Relaxed structures: Cs2K3LiO2Te

In Cs2K3LiO2Te, every Li atom was replaced by Na, Cu or Ag. Each began in the structure of Cs2K3LiO2Te, and the atoms and the lattice relaxed within its symmetry.

Cs2K3LiO2Te (P-4m2), relaxed in r2SCAN (VASP):
{"group": "P-4m2", "cell": {"a": 5.699, "c": 9.094}, "sites": [["Cs", "2g", 0, 0.5, 0.2227], ["K", "1c", 0.5, 0.5, 0.5], ["K", "2g", 0, 0.5, 0.7487], ["Li", "1b", 0.5, 0.5, 0], ["O", "2f", 0.5, 0.5, 0.1955], ["Te", "1d", 0, 0, 0.5]]}

Cs2K3LiO2Te (P-4m2), relaxed in PBEsol (VASP):
{"group": "P-4m2", "cell": {"a": 5.622, "c": 9.086}, "sites": [["Cs", "2g", 0, 0.5, 0.23], ["K", "1c", 0.5, 0.5, 0.5], ["K", "2g", 0, 0.5, 0.7514], ["Li", "1b", 0.5, 0.5, 0], ["O", "2f", 0.5, 0.5, 0.1957], ["Te", "1d", 0, 0, 0.5]]}

Cs2K3NaO2Te (P-4m2), relaxed in PBEsol (VASP):
{"group": "P-4m2", "cell": {"a": 5.607, "c": 9.95}, "sites": [["Cs", "2g", 0, 0.5, 0.2543], ["K", "1c", 0.5, 0.5, 0.5], ["K", "2g", 0, 0.5, 0.7313], ["Na", "1b", 0.5, 0.5, 0], ["O", "2f", 0.5, 0.5, 0.2185], ["Te", "1d", 0, 0, 0.5]]}

Cs2K3CuO2Te (P-4m2), relaxed in PBEsol (VASP):
{"group": "P-4m2", "cell": {"a": 5.703, "c": 8.849}, "sites": [["Cs", "2g", 0, 0.5, 0.2246], ["Cu", "1b", 0.5, 0.5, 0], ["K", "1c", 0.5, 0.5, 0.5], ["K", "2g", 0, 0.5, 0.7606], ["O", "2f", 0.5, 0.5, 0.2026], ["Te", "1d", 0, 0, 0.5]]}

Cs2K3AgO2Te (P-4m2), relaxed in PBEsol (VASP):
{"group": "P-4m2", "cell": {"a": 5.698, "c": 9.209}, "sites": [["Ag", "1b", 0.5, 0.5, 0], ["Cs", "2g", 0, 0.5, 0.2322], ["K", "1c", 0.5, 0.5, 0.5], ["K", "2g", 0, 0.5, 0.7501], ["O", "2f", 0.5, 0.5, 0.2172], ["Te", "1d", 0, 0, 0.5]]}
